Relaxed surfaces of MgSnIn4N6Ni18 (C2/m)

Miller indices refer to the conventional cell with roughly a = 10.8 Å, b = 7.7 Å, c = 8.6 Å, beta = 108.4°. A slab's termination, or an adsorbate's site, needn't be the most stable one. Unless it was free, the lattice is the bulk crystal's, which may come from another functional.

A (201) slab (12 In, 3 Mg, 18 N, 54 Ni and 3 Sn atoms), relaxed in r2SCAN with the first 42 atoms held:
90
Lattice="7.6588 0 0 -3.8294 11.4946 0 0 0 23.9468" pbc="T T F"
In 0 0.087 5.687
In 3.829 3.747 5.705
In 0 3.899 5.673
Sn 3.829 7.659 5.66
In 0 11.436 5.692
Mg 0 7.658 5.816
Ni 1.896 1.933 6.04
Ni 5.763 1.933 6.04
Ni -2.063 9.639 6.05
Ni 2.063 9.639 6.05
Ni 2.053 5.675 6.052
Ni 5.606 5.675 6.052
Ni 3.829 1.902 7.835
Ni 0 5.769 7.814
Ni -1.917 7.661 7.779
Ni 1.917 7.661 7.779
Ni 0 9.562 7.8
Ni 1.921 0.008 7.875
Ni 5.738 0.008 7.875
Ni 0 1.928 7.878
N 1.929 1.919 7.86
N 5.73 1.919 7.86
Ni 1.889 3.826 7.903
Ni 5.77 3.826 7.903
N 1.924 5.741 7.86
N 5.735 5.741 7.86
Ni 3.829 5.759 7.919
N -1.911 9.583 7.856
N 1.911 9.583 7.856
Ni 3.829 9.552 7.929
In 3.829 0.014 9.758
Ni 1.899 1.929 9.769
Ni 5.76 1.929 9.769
Sn 0 3.829 9.767
Mg 3.829 3.829 9.767
Ni -1.899 5.73 9.764
Ni 1.899 5.73 9.764
In 3.829 7.645 9.776
In 0 7.669 9.751
Ni -1.915 9.577 9.767
Ni 1.915 9.577 9.767
In 3.829 11.484 9.783
Ni 1.946 -0.001 11.703
Ni 5.713 -0.001 11.703
Ni 0 1.929 11.68
N 1.915 1.912 11.687
Ni 3.829 1.895 11.706
N 5.743 1.912 11.687
Ni 1.89 3.826 11.678
Ni 5.768 3.826 11.678
Ni 0 5.725 11.67
N 1.926 5.741 11.685
N 5.732 5.741 11.685
Ni 3.829 5.756 11.69
Ni -1.912 7.66 11.691
Ni 1.912 7.66 11.691
N -1.926 9.58 11.689
Ni 0 9.598 11.693
N 1.926 9.58 11.689
Ni 3.829 9.559 11.683
Ni 1.922 1.891 13.605
Ni 5.737 1.891 13.605
In 3.829 3.835 13.585
Ni -1.909 5.747 13.606
Ni 1.909 5.747 13.606
In 0 7.653 13.604
Ni -1.897 9.592 13.606
Ni 1.897 9.592 13.606
Mg 3.829 11.487 13.575
In 0 3.809 13.679
In 3.829 7.68 13.671
Sn 0 11.492 13.682
Ni 0 1.813 15.437
Ni 3.829 1.951 15.425
Ni 1.973 3.824 15.442
Ni 5.686 3.824 15.442
Ni 3.829 5.697 15.443
Ni 0 5.785 15.448
Ni -1.866 7.663 15.445
Ni 1.866 7.663 15.445
Ni 0 9.545 15.429
Ni 3.829 9.671 15.442
Ni -1.986 11.492 15.422
Ni 1.986 11.492 15.422
N 1.897 1.908 15.524
N 5.762 1.908 15.524
N 1.915 5.743 15.53
N 5.744 5.743 15.53
N -1.933 9.58 15.527
N 1.933 9.58 15.527

A (201) slab with H added as an adsorbate (1 H, 12 In, 3 Mg, 18 N, 54 Ni and 3 Sn atoms), relaxed in r2SCAN with the first 48 atoms held:
91
Lattice="7.6588 0 0 -3.8294 11.4946 0 0 0 23.9468" pbc="T T F"
N 1.898 1.908 5.927
N 5.761 1.908 5.927
N 1.915 5.743 5.922
N 5.744 5.743 5.922
N -1.932 9.58 5.924
N 1.932 9.58 5.924
Ni 0 1.815 6.012
Ni 3.829 1.95 6.026
Ni 1.975 3.825 6.009
Ni 5.683 3.825 6.009
Ni 3.829 5.699 6.011
Ni 0 5.785 6.003
Ni -1.867 7.662 6.006
Ni 1.867 7.662 6.006
Ni 0 9.547 6.021
Ni 3.829 9.664 6.01
Ni -1.988 11.491 6.028
Ni 1.988 11.491 6.028
Ni 1.924 1.89 7.847
Ni 5.735 1.89 7.847
In 0 3.808 7.774
Ni -1.909 5.747 7.845
Ni 1.909 5.747 7.845
In 0 7.654 7.842
In 3.829 7.68 7.786
Ni -1.896 9.594 7.844
Ni 1.896 9.594 7.844
Sn 0 11.493 7.773
In 3.829 3.834 7.865
Mg 3.829 11.488 7.87
Ni 1.928 -0.001 9.751
Ni 5.731 -0.001 9.751
Ni 0 1.921 9.769
N 1.915 1.913 9.765
Ni 3.829 1.905 9.76
N 5.744 1.913 9.765
Ni 1.902 3.827 9.778
Ni 5.757 3.827 9.778
Ni 0 5.735 9.773
N 1.926 5.742 9.768
Ni 3.829 5.745 9.765
N 5.733 5.742 9.768
Ni -1.904 7.661 9.765
Ni 1.904 7.661 9.765
N -1.926 9.579 9.761
Ni 0 9.586 9.756
N 1.926 9.579 9.761
Ni 3.829 9.576 9.764
In 3.825 0.013 11.703
Ni 1.892 1.938 11.675
Ni 5.778 1.934 11.673
Sn -0.006 3.847 11.701
Mg 3.835 3.816 11.682
Ni -1.907 5.745 11.684
Ni 1.904 5.712 11.683
In -0.001 7.667 11.723
In 3.824 7.652 11.694
Ni -1.916 9.58 11.678
Ni 1.896 9.57 11.678
In -3.813 11.479 11.677
Ni 5.773 0.003 13.527
Ni 1.89 3.831 13.543
Ni 3.819 5.745 13.512
Ni 1.934 0.003 13.624
Ni 0.008 1.932 13.557
N 1.936 1.919 13.584
Ni 3.835 1.913 13.594
N 5.739 1.909 13.587
Ni 5.765 3.815 13.567
N 1.918 5.747 13.602
N 5.727 5.732 13.595
Ni 3.867 9.539 13.579
N -1.881 9.574 13.582
Ni 0.037 9.57 13.637
N 1.943 9.58 13.588
Ni -0.008 5.777 13.664
Ni -1.921 7.644 13.675
Ni 1.907 7.664 13.677
Ni 5.788 1.85 15.413
Ni 1.878 1.973 15.405
Ni 2.06 5.68 15.408
Ni 5.558 5.659 15.398
Ni -1.843 9.545 15.439
Ni 2.091 9.687 15.392
In 3.841 3.716 15.748
Mg -0.04 7.709 15.714
In 0.021 11.471 15.727
In 0.089 0.036 15.778
In -0.013 3.899 15.776
Sn 3.823 7.685 15.78
H -1.439 9.204 16.854

A (201) slab with H added as an adsorbate (1 H, 12 In, 3 Mg, 18 N, 54 Ni and 3 Sn atoms), relaxed in r2SCAN with the first 42 atoms held:
91
Lattice="7.6588 0 0 -3.8294 11.4946 0 0 0 23.9468" pbc="T T F"
In 0 0.087 5.687
In 3.829 3.747 5.705
In 0 3.899 5.673
Sn 3.829 7.659 5.66
In 0 11.436 5.692
Mg 0 7.658 5.816
Ni 1.896 1.933 6.04
Ni 5.763 1.933 6.04
Ni -2.063 9.639 6.05
Ni 2.063 9.639 6.05
Ni 2.053 5.675 6.052
Ni 5.606 5.675 6.052
Ni 3.829 1.902 7.835
Ni 0 5.769 7.814
Ni -1.917 7.661 7.779
Ni 1.917 7.661 7.779
Ni 0 9.562 7.8
Ni 1.921 0.008 7.875
Ni 5.738 0.008 7.875
Ni 0 1.928 7.878
N 1.929 1.919 7.86
N 5.73 1.919 7.86
Ni 1.889 3.826 7.903
Ni 5.77 3.826 7.903
N 1.924 5.741 7.86
N 5.735 5.741 7.86
Ni 3.829 5.759 7.919
N -1.911 9.583 7.856
N 1.911 9.583 7.856
Ni 3.829 9.552 7.929
In 3.829 0.014 9.758
Ni 1.899 1.929 9.769
Ni 5.76 1.929 9.769
Sn 0 3.829 9.767
Mg 3.829 3.829 9.767
Ni -1.899 5.73 9.764
Ni 1.899 5.73 9.764
In 3.829 7.645 9.776
In 0 7.669 9.751
Ni -1.915 9.577 9.767
Ni 1.915 9.577 9.767
In 3.829 11.484 9.783
Ni 0 1.93 11.682
N 1.916 1.912 11.687
Ni 3.829 1.899 11.709
N 5.742 1.912 11.687
Ni 1.891 3.826 11.68
Ni 5.768 3.826 11.68
Ni 0 5.723 11.669
N 1.926 5.741 11.685
N 5.732 5.741 11.685
Ni 3.829 5.756 11.69
Ni -1.912 7.659 11.692
Ni 1.912 7.659 11.692
N -1.924 9.578 11.69
Ni 0 9.593 11.695
N 1.924 9.578 11.69
Ni 3.829 9.555 11.686
Ni -1.882 11.493 11.703
Ni 1.882 11.493 11.703
Mg 3.829 11.487 13.536
Ni 1.937 1.897 13.608
Ni 5.722 1.897 13.608
In 3.829 3.842 13.585
Ni -1.91 5.745 13.607
Ni 1.91 5.745 13.607
In 0 7.643 13.604
Ni -1.885 9.584 13.61
Ni 1.885 9.584 13.61
In 0 3.799 13.68
In 3.829 7.685 13.672
Sn 0 11.49 13.687
Ni 3.829 1.937 15.415
Ni 1.965 3.823 15.439
Ni 5.694 3.823 15.439
Ni 3.829 5.702 15.442
Ni 0 5.776 15.447
Ni -1.874 7.661 15.442
Ni 1.874 7.661 15.442
Ni 0 9.556 15.419
Ni 0 1.782 15.479
N 1.911 1.922 15.522
N 5.747 1.922 15.522
N 1.915 5.741 15.531
N 5.744 5.741 15.531
N -1.918 9.562 15.524
N 1.918 9.562 15.524
Ni 3.829 9.701 15.482
Ni -2.018 11.49 15.468
Ni 2.018 11.49 15.468
H 3.829 11.487 15.76

A (10-1) slab (12 In, 3 Mg, 18 N, 54 Ni and 3 Sn atoms), relaxed in r2SCAN with the first 48 atoms held:
90
Lattice="7.6588 0 0 0 11.4925 0 0 0 23.9502" pbc="T T F"
N 1.919 1.912 5.926
N 5.74 1.912 5.926
N 1.932 5.752 5.927
N 5.727 5.752 5.927
N 1.931 9.57 5.929
N 5.728 9.57 5.929
Ni 0 1.902 5.993
Ni 3.829 1.919 6.03
Ni 1.887 3.833 6.011
Ni 5.772 3.833 6.011
Ni 0 5.726 6.035
Ni 3.829 5.842 6.006
Ni 1.984 7.661 6.026
Ni 5.674 7.661 6.026
Ni 3.829 9.472 6.007
Ni 0 9.607 6.041
Ni 1.868 11.487 6.012
Ni 5.791 11.487 6.012
Ni 1.957 1.917 7.85
Ni 5.702 1.917 7.85
In 0 3.807 7.828
In 3.829 3.869 7.8
Ni 1.896 5.764 7.847
Ni 5.763 5.764 7.847
Sn 0 7.659 7.781
In 3.829 11.451 7.786
In 0 0.023 7.855
Mg 3.829 7.662 7.869
Ni 1.889 9.556 7.85
Ni 5.77 9.556 7.85
Ni 0 1.914 9.767
N 1.904 1.912 9.77
Ni 3.829 1.907 9.776
N 5.755 1.912 9.77
Ni 1.915 3.83 9.767
Ni 5.744 3.83 9.767
N 1.926 5.749 9.764
Ni 3.829 5.747 9.767
N 5.733 5.749 9.764
Ni 0 5.754 9.758
Ni 1.899 7.664 9.752
Ni 5.76 7.664 9.752
Ni 0 9.572 9.759
N 1.915 9.577 9.767
Ni 3.829 9.581 9.775
N 5.744 9.577 9.767
Ni 1.93 11.49 9.783
Ni 5.728 11.49 9.783
Sn 3.829 0.02 11.701
Ni 1.919 1.899 11.685
Ni 5.74 1.899 11.685
In 0 3.813 11.69
In 3.829 3.841 11.726
Ni 1.891 5.738 11.682
Ni 5.768 5.738 11.682
In 3.829 7.633 11.681
In 0 7.699 11.7
Ni 1.956 9.594 11.678
Ni 5.703 9.594 11.678
Mg 0 11.473 11.686
Ni 0 1.921 13.514
Ni 0 5.734 13.503
Ni 3.829 9.582 13.54
Ni 1.932 -0.001 13.557
Ni 5.727 -0.001 13.557
N 1.904 1.913 13.596
N 5.755 1.913 13.596
N 1.917 5.754 13.599
N 5.742 5.754 13.599
Ni 1.926 7.673 13.58
Ni 5.733 7.673 13.58
Ni 0 9.584 13.632
N 1.904 9.584 13.592
N 5.754 9.584 13.592
Ni 3.829 1.942 13.655
Ni 1.922 3.834 13.688
Ni 5.737 3.834 13.688
Ni 3.829 5.729 13.671
Ni 1.743 1.847 15.403
Ni 5.916 1.847 15.403
Ni 1.722 5.82 15.404
Ni 5.936 5.82 15.404
Ni 2.027 9.592 15.412
Ni 5.632 9.592 15.412
Mg 3.829 3.83 15.643
In 3.829 0.101 15.787
Sn 0 3.829 15.805
In 3.829 7.579 15.767
In 0 7.799 15.773
In 0 11.376 15.754

A (10-1) slab (12 In, 3 Mg, 18 N, 54 Ni and 3 Sn atoms), relaxed in r2SCAN with the first 42 atoms held:
90
Lattice="7.6588 0 0 0 11.4925 0 0 0 23.9502" pbc="T T F"
In 3.829 0.098 5.669
Sn 0 3.828 5.654
In 3.829 7.579 5.688
In 0 7.795 5.683
In 0 11.377 5.703
Mg 3.829 3.828 5.815
Ni 2.021 9.59 6.04
Ni 5.638 9.59 6.04
Ni 1.746 1.845 6.052
Ni 5.913 1.845 6.052
Ni 1.726 5.819 6.05
Ni 5.933 5.819 6.05
Ni 3.829 1.941 7.806
Ni 1.921 3.833 7.771
Ni 5.738 3.833 7.771
Ni 3.829 5.726 7.79
Ni 0 9.582 7.829
Ni 0 1.929 7.936
N 1.905 1.913 7.859
N 5.754 1.913 7.859
Ni 0 5.724 7.948
N 1.919 5.753 7.855
N 5.74 5.753 7.855
Ni 1.929 7.672 7.873
Ni 5.73 7.672 7.873
N 1.904 9.583 7.86
Ni 3.829 9.583 7.908
N 5.755 9.583 7.86
Ni 1.938 11.491 7.898
Ni 5.721 11.491 7.898
Mg 0 0 9.767
Sn 3.829 0 9.767
Ni 1.928 1.902 9.766
Ni 5.731 1.902 9.766
In 0 3.815 9.776
In 3.829 3.84 9.752
Ni 1.904 5.746 9.767
Ni 5.755 5.746 9.767
In 0 7.678 9.759
In 3.829 7.653 9.783
Ni 1.928 9.591 9.769
Ni 5.731 9.591 9.769
Ni 0 1.915 11.679
N 1.907 1.913 11.685
Ni 3.829 1.904 11.677
N 5.752 1.913 11.685
Ni 1.925 3.831 11.694
Ni 5.734 3.831 11.694
N 1.924 5.749 11.689
Ni 3.829 5.736 11.675
N 5.735 5.749 11.689
Ni 0 5.761 11.702
Ni 1.888 7.664 11.703
Ni 5.771 7.664 11.703
Ni 0 9.558 11.705
N 1.913 9.577 11.687
Ni 3.829 9.598 11.679
N 5.745 9.577 11.687
Ni 1.934 11.491 11.679
Ni 5.725 11.491 11.679
In 0 0.024 13.597
Ni 1.957 1.918 13.606
Ni 5.702 1.918 13.606
In 0 3.807 13.622
Ni 1.896 5.763 13.607
Ni 5.762 5.763 13.607
Mg 3.829 7.662 13.577
Ni 1.89 9.558 13.604
Ni 5.769 9.558 13.604
In 3.829 3.869 13.658
Sn 0 7.659 13.678
In 3.829 11.452 13.672
Ni 3.829 1.92 15.427
Ni 1.882 3.834 15.443
Ni 5.776 3.834 15.443
Ni 0 5.722 15.421
Ni 3.829 5.847 15.446
Ni 1.986 7.661 15.426
Ni 5.673 7.661 15.426
Ni 3.829 9.47 15.445
Ni 0 9.61 15.414
Ni 1.865 11.488 15.442
Ni 5.794 11.488 15.442
Ni 0 1.903 15.462
N 1.919 1.913 15.528
N 5.74 1.913 15.528
N 1.932 5.752 15.527
N 5.727 5.752 15.527
N 1.931 9.571 15.525
N 5.727 9.571 15.525

A (10-1) slab with H added as an adsorbate (1 H, 12 In, 3 Mg, 18 N, 54 Ni and 3 Sn atoms), relaxed in r2SCAN with the first 48 atoms held:
91
Lattice="7.6588 0 0 0 11.4925 0 0 0 23.9502" pbc="T T F"
N 1.919 1.912 5.926
N 5.74 1.912 5.926
N 1.932 5.752 5.927
N 5.727 5.752 5.927
N 1.931 9.57 5.929
N 5.728 9.57 5.929
Ni 0 1.902 5.993
Ni 3.829 1.919 6.03
Ni 1.887 3.833 6.011
Ni 5.772 3.833 6.011
Ni 0 5.726 6.035
Ni 3.829 5.842 6.006
Ni 1.984 7.661 6.026
Ni 5.674 7.661 6.026
Ni 3.829 9.472 6.007
Ni 0 9.607 6.041
Ni 1.868 11.487 6.012
Ni 5.791 11.487 6.012
Ni 1.957 1.917 7.85
Ni 5.702 1.917 7.85
In 0 3.807 7.828
In 3.829 3.869 7.8
Ni 1.896 5.764 7.847
Ni 5.763 5.764 7.847
Sn 0 7.659 7.781
In 3.829 11.451 7.786
In 0 0.023 7.855
Mg 3.829 7.662 7.869
Ni 1.889 9.556 7.85
Ni 5.77 9.556 7.85
Ni 0 1.914 9.767
N 1.904 1.912 9.77
Ni 3.829 1.907 9.776
N 5.755 1.912 9.77
Ni 1.915 3.83 9.767
Ni 5.744 3.83 9.767
N 1.926 5.749 9.764
Ni 3.829 5.747 9.767
N 5.733 5.749 9.764
Ni 0 5.754 9.758
Ni 1.899 7.664 9.752
Ni 5.76 7.664 9.752
Ni 0 9.572 9.759
N 1.915 9.577 9.767
Ni 3.829 9.581 9.775
N 5.744 9.577 9.767
Ni 1.93 11.49 9.783
Ni 5.728 11.49 9.783
Sn 3.837 0.027 11.702
Ni 1.914 1.897 11.686
Ni 5.738 1.899 11.684
In 3.826 3.836 11.725
In 7.657 3.824 11.698
Ni 5.746 5.737 11.682
Ni 1.897 5.751 11.68
In 3.826 7.639 11.681
In 0.018 7.685 11.703
Ni 1.961 9.605 11.677
Ni 5.713 9.592 11.673
Mg 7.653 11.472 11.686
Ni 7.647 1.912 13.504
Ni 5.762 7.671 13.529
Ni 3.841 9.599 13.533
Ni 1.934 11.487 13.543
N 1.899 1.903 13.6
N 5.749 1.921 13.604
Ni 0.038 5.719 13.575
N 1.948 5.742 13.585
Ni 3.865 5.735 13.646
N 5.772 5.755 13.595
Ni 1.938 7.666 13.628
Ni 0.013 9.574 13.614
N 1.916 9.579 13.589
N 5.769 9.581 13.585
Ni 5.719 11.491 13.576
Ni 3.826 1.954 13.674
Ni 1.913 3.81 13.679
Ni 5.734 3.842 13.683
Ni 1.709 1.803 15.399
Ni 5.909 1.879 15.411
Ni 1.972 5.703 15.443
Ni 5.944 5.878 15.397
Ni 5.673 9.519 15.409
Ni 2.029 9.638 15.41
Mg 3.791 3.88 15.716
In 3.841 7.614 15.748
In 7.63 11.362 15.747
In 3.857 0.093 15.786
Sn 0 3.859 15.785
In 0.094 7.741 15.77
H 2.389 5.368 16.857

A (10-1) slab with H added as an adsorbate (1 H, 12 In, 3 Mg, 18 N, 54 Ni and 3 Sn atoms), relaxed in r2SCAN with the first 42 atoms held:
91
Lattice="7.6588 0 0 0 11.4925 0 0 0 23.9502" pbc="T T F"
In 3.829 0.098 5.669
Sn 0 3.828 5.654
In 3.829 7.579 5.688
In 0 7.795 5.683
In 0 11.377 5.703
Mg 3.829 3.828 5.815
Ni 2.021 9.59 6.04
Ni 5.638 9.59 6.04
Ni 1.746 1.845 6.052
Ni 5.913 1.845 6.052
Ni 1.726 5.819 6.05
Ni 5.933 5.819 6.05
Ni 3.829 1.941 7.806
Ni 1.921 3.833 7.771
Ni 5.738 3.833 7.771
Ni 3.829 5.726 7.79
Ni 0 9.582 7.829
Ni 0 1.929 7.936
N 1.905 1.913 7.859
N 5.754 1.913 7.859
Ni 0 5.724 7.948
N 1.919 5.753 7.855
N 5.74 5.753 7.855
Ni 1.929 7.672 7.873
Ni 5.73 7.672 7.873
N 1.904 9.583 7.86
Ni 3.829 9.583 7.908
N 5.755 9.583 7.86
Ni 1.938 11.491 7.898
Ni 5.721 11.491 7.898
Mg 0 0 9.767
Sn 3.829 0 9.767
Ni 1.928 1.902 9.766
Ni 5.731 1.902 9.766
In 0 3.815 9.776
In 3.829 3.84 9.752
Ni 1.904 5.746 9.767
Ni 5.755 5.746 9.767
In 0 7.678 9.759
In 3.829 7.653 9.783
Ni 1.928 9.591 9.769
Ni 5.731 9.591 9.769
Ni 1.933 -0.001 11.681
Ni 5.727 -0.001 11.681
Ni 0.001 1.915 11.676
N 1.909 1.913 11.685
Ni 3.83 1.904 11.678
N 5.752 1.913 11.685
Ni 1.925 3.83 11.695
Ni 5.735 3.83 11.695
N 1.924 5.749 11.69
Ni 3.83 5.735 11.676
N 5.736 5.749 11.69
Ni 0.001 5.756 11.705
Ni 1.887 7.664 11.702
Ni 5.773 7.664 11.702
Ni 0.001 9.563 11.709
N 1.913 9.578 11.687
Ni 3.83 9.599 11.682
N 5.747 9.578 11.687
Mg 3.83 7.662 13.538
In 0.001 0.033 13.598
Ni 1.965 1.918 13.606
Ni 5.697 1.919 13.606
In 0.001 3.799 13.623
Ni 1.885 5.758 13.611
Ni 5.776 5.758 13.611
Ni 1.878 9.563 13.608
Ni 5.783 9.563 13.608
In 3.831 3.878 13.658
Sn 0.001 7.659 13.679
In 3.831 11.444 13.671
Ni 3.832 1.919 15.422
Ni 1.896 3.834 15.441
Ni 5.766 3.834 15.441
Ni 0.001 5.738 15.41
Ni 0.001 9.595 15.402
Ni 1.88 11.488 15.438
Ni 5.781 11.488 15.439
Ni 0.002 1.904 15.464
N 1.922 1.914 15.528
N 5.742 1.914 15.528
N 1.919 5.736 15.526
N 5.743 5.736 15.526
Ni 3.831 5.875 15.487
Ni 2.017 7.661 15.471
Ni 5.644 7.661 15.472
Ni 3.831 9.443 15.486
N 1.918 9.587 15.523
N 5.743 9.587 15.523
H 3.832 7.66 15.767

A (010) slab (12 In, 3 Mg, 18 N, 54 Ni and 3 Sn atoms), relaxed in r2SCAN with the first 48 atoms held:
90
Lattice="8.5663 0 0 -3.4297 10.2807 0 0 0 23.9293" pbc="T T F"
N 2.558 0.849 5.93
N -0.843 2.542 5.929
N 4.275 4.277 5.92
N 0.862 6.004 5.92
N 5.98 7.739 5.929
N 2.578 9.432 5.93
Ni 4.283 0 6.019
Ni 6.934 0.818 6.004
Ni 0.817 1.625 6.005
Ni 3.441 2.558 6.023
Ni 6.02 3.449 6.029
Ni -0.034 4.294 6.032
Ni 2.568 5.14 6.024
Ni 5.17 5.986 6.032
Ni -0.883 6.832 6.029
Ni 1.696 7.723 6.023
Ni 4.32 8.655 6.005
Ni -1.798 9.462 6.004
Ni 2.573 0.856 7.845
In 5.161 1.697 7.812
Ni -0.86 2.584 7.848
In 1.709 3.403 7.805
Ni 4.3 4.286 7.845
Sn -1.715 5.14 7.826
Ni 0.837 5.995 7.845
In 3.427 6.878 7.805
Ni 5.997 7.697 7.848
In -0.025 8.583 7.812
Ni 2.563 9.425 7.845
Mg 0 0 7.859
Ni -0.016 4.288 9.749
Ni 5.153 5.992 9.749
Ni 4.283 0 9.776
N 2.566 0.855 9.754
Ni 6.868 0.852 9.781
Ni 0.849 1.702 9.778
N -0.857 2.57 9.765
Ni 3.426 2.57 9.765
Ni 6.003 3.438 9.752
N 4.286 4.285 9.776
Ni 2.568 5.14 9.755
N 0.851 5.996 9.776
Ni -0.866 6.842 9.752
N -2.572 7.711 9.765
Ni 1.711 7.711 9.765
Ni 4.288 8.579 9.778
Ni -1.731 9.429 9.781
N 2.571 9.425 9.754
Sn 0 0 11.702
Ni 2.551 0.848 11.679
In 5.149 1.735 11.693
Ni -0.844 2.553 11.678
In 1.707 3.44 11.696
Ni 4.287 4.286 11.682
Mg -1.715 5.14 11.691
Ni 0.85 5.994 11.682
In 3.429 6.84 11.696
Ni 5.981 7.728 11.678
In -0.012 8.546 11.693
Ni 2.585 9.433 11.679
Ni 4.283 0 13.522
Ni 6.883 0.846 13.631
N 2.58 0.861 13.598
Ni 0.85 1.691 13.623
N -0.856 2.587 13.581
Ni 3.428 2.582 13.572
Ni 6.001 3.442 13.596
Ni -0.004 4.296 13.569
N 4.288 4.287 13.593
Ni 2.568 5.14 13.625
N 0.848 5.993 13.593
Ni 5.141 5.985 13.569
Ni -0.865 6.838 13.596
Ni 1.709 7.698 13.572
N 5.993 7.693 13.581
Ni 4.286 8.59 13.623
Ni -1.747 9.435 13.631
N 2.557 9.419 13.598
Ni 2.729 0.898 15.4
Ni -0.859 2.713 15.395
Ni 4.301 4.294 15.416
Ni 0.835 5.987 15.416
Ni 5.996 7.568 15.395
Ni 2.407 9.382 15.4
Mg 0 0 15.67
In 5.234 1.694 15.77
In 1.734 3.377 15.764
Sn -1.715 5.14 15.766
In 3.403 6.904 15.764
In -0.097 8.586 15.77

A (010) slab with H added as an adsorbate (1 H, 12 In, 3 Mg, 18 N, 54 Ni and 3 Sn atoms), relaxed in r2SCAN with the first 48 atoms held:
91
Lattice="8.5663 0 0 -3.4297 10.2807 0 0 0 23.9293" pbc="T T F"
N 2.558 0.849 5.93
N -0.843 2.542 5.929
N 4.275 4.277 5.92
N 0.862 6.004 5.92
N 5.98 7.739 5.929
N 2.578 9.432 5.93
Ni 4.283 0 6.019
Ni 6.934 0.818 6.004
Ni 0.817 1.625 6.005
Ni 3.441 2.558 6.023
Ni 6.02 3.449 6.029
Ni -0.034 4.294 6.032
Ni 2.568 5.14 6.024
Ni 5.17 5.986 6.032
Ni -0.883 6.832 6.029
Ni 1.696 7.723 6.023
Ni 4.32 8.655 6.005
Ni -1.798 9.462 6.004
Ni 2.573 0.856 7.845
In 5.161 1.697 7.812
Ni -0.86 2.584 7.848
In 1.709 3.403 7.805
Ni 4.3 4.286 7.845
Sn -1.715 5.14 7.826
Ni 0.837 5.995 7.845
In 3.427 6.878 7.805
Ni 5.997 7.697 7.848
In -0.025 8.583 7.812
Ni 2.563 9.425 7.845
Mg 0 0 7.859
Ni -0.016 4.288 9.749
Ni 5.153 5.992 9.749
Ni 4.283 0 9.776
N 2.566 0.855 9.754
Ni 6.868 0.852 9.781
Ni 0.849 1.702 9.778
N -0.857 2.57 9.765
Ni 3.426 2.57 9.765
Ni 6.003 3.438 9.752
N 4.286 4.285 9.776
Ni 2.568 5.14 9.755
N 0.851 5.996 9.776
Ni -0.866 6.842 9.752
N -2.572 7.711 9.765
Ni 1.711 7.711 9.765
Ni 4.288 8.579 9.778
Ni -1.731 9.429 9.781
N 2.571 9.425 9.754
Ni 2.541 0.845 11.672
In 5.159 1.744 11.689
Ni -0.849 2.571 11.675
In 1.696 3.442 11.697
Ni 4.282 4.292 11.677
Mg -1.708 5.13 11.706
Ni 0.866 6.006 11.681
In 3.436 6.848 11.693
Ni 5.981 7.724 11.684
In -0.022 8.541 11.686
Ni 2.582 9.435 11.677
Sn 5.135 10.278 11.704
Ni 3.442 2.583 13.538
Ni 0.856 10.268 13.469
N 2.592 0.85 13.585
Ni 6.88 0.825 13.62
Ni 0.877 1.677 13.615
N -0.846 2.566 13.574
Ni -0.01 4.279 13.647
N 4.297 4.286 13.583
Ni 2.565 5.141 13.602
N 0.838 5.983 13.589
Ni 5.136 5.982 13.554
Ni -0.87 6.839 13.588
Ni 1.706 7.685 13.553
N 5.988 7.688 13.6
N 2.555 9.406 13.597
Ni 6.014 3.428 13.672
Ni 4.29 8.6 13.658
Ni -1.759 9.434 13.655
Ni 2.833 0.88 15.379
Ni -0.785 2.498 15.433
Ni 4.28 4.324 15.413
Ni 0.829 6.012 15.414
Ni 5.986 7.509 15.409
Ni 2.315 9.365 15.387
Mg -0.004 0.037 15.719
In 1.76 3.378 15.711
In 5.252 1.718 15.752
Sn -1.69 5.065 15.764
In 3.384 6.903 15.755
In -0.139 8.563 15.783
H -0.629 1.991 16.845

A (010) slab with H added as an adsorbate (1 H, 12 In, 3 Mg, 18 N, 54 Ni and 3 Sn atoms), relaxed in r2SCAN with the first 42 atoms held:
91
Lattice="8.5663 0 0 -3.4297 10.2807 0 0 0 23.9293" pbc="T T F"
In 5.232 1.693 5.667
In 1.733 3.377 5.672
Sn -1.715 5.14 5.67
In 3.403 6.904 5.672
In -0.096 8.587 5.667
Mg 0 0 5.762
Ni 2.727 0.899 6.033
Ni -0.862 2.712 6.038
Ni 4.303 4.293 6.018
Ni 0.834 5.987 6.018
Ni 5.999 7.568 6.038
Ni 2.409 9.382 6.033
Ni 6.883 0.845 7.81
N 2.577 0.861 7.834
Ni 0.848 1.69 7.816
Ni 5.999 3.439 7.839
N 4.287 4.287 7.84
Ni 2.568 5.14 7.811
N 0.849 5.993 7.84
Ni -0.862 6.841 7.839
Ni 4.289 8.591 7.816
Ni -1.747 9.435 7.81
N 2.559 9.42 7.834
Ni 4.283 0 7.908
N -0.857 2.586 7.851
Ni 3.423 2.584 7.862
Ni -0.003 4.295 7.864
Ni 5.14 5.986 7.864
Ni 1.713 7.697 7.862
N 5.994 7.694 7.851
Sn 0 0 9.749
Ni 2.558 0.854 9.749
In 5.139 1.731 9.749
Ni -0.853 2.562 9.749
In 1.702 3.442 9.749
Ni 4.282 4.284 9.749
Mg -1.715 5.14 9.749
Ni 0.855 5.996 9.749
In 3.435 6.839 9.749
Ni 5.989 7.718 9.749
In -0.002 8.549 9.749
Ni 2.579 9.427 9.749
Ni 6.854 0.856 11.648
Ni 0.856 1.711 11.649
Ni 4.28 8.569 11.649
Ni -1.718 9.424 11.648
Ni 4.283 0 11.671
N 2.569 0.857 11.681
N -0.857 2.573 11.666
Ni 3.42 2.576 11.675
Ni 5.998 3.436 11.692
Ni -0.01 4.292 11.695
N 4.282 4.285 11.659
Ni 2.568 5.14 11.679
N 0.854 5.996 11.659
Ni 5.146 5.989 11.695
Ni -0.862 6.845 11.692
Ni 1.716 7.705 11.675
N 5.994 7.708 11.666
N 2.568 9.423 11.681
Mg 0 0 13.533
Ni 2.596 0.862 13.592
In 5.172 1.698 13.628
Ni -0.861 2.592 13.585
In 1.707 3.4 13.632
Ni 4.297 4.283 13.592
Sn -1.715 5.14 13.608
Ni 0.84 5.997 13.592
In 3.429 6.881 13.632
Ni 5.998 7.688 13.585
In -0.036 8.583 13.628
Ni 2.541 9.419 13.592
Ni 4.283 0 15.416
Ni 3.434 2.563 15.409
Ni 6.017 3.449 15.408
Ni -0.027 4.292 15.4
Ni 2.568 5.14 15.415
Ni 5.164 5.989 15.4
Ni -0.88 6.832 15.408
Ni 1.703 7.718 15.409
Ni 6.961 0.805 15.467
N 2.578 0.858 15.501
Ni 0.806 1.607 15.466
N -0.852 2.567 15.5
N 4.272 4.279 15.517
N 0.865 6.002 15.517
N 5.989 7.714 15.5
Ni 4.331 8.674 15.466
N 2.558 9.423 15.501
Ni -1.824 9.476 15.467
H 0 0 15.749
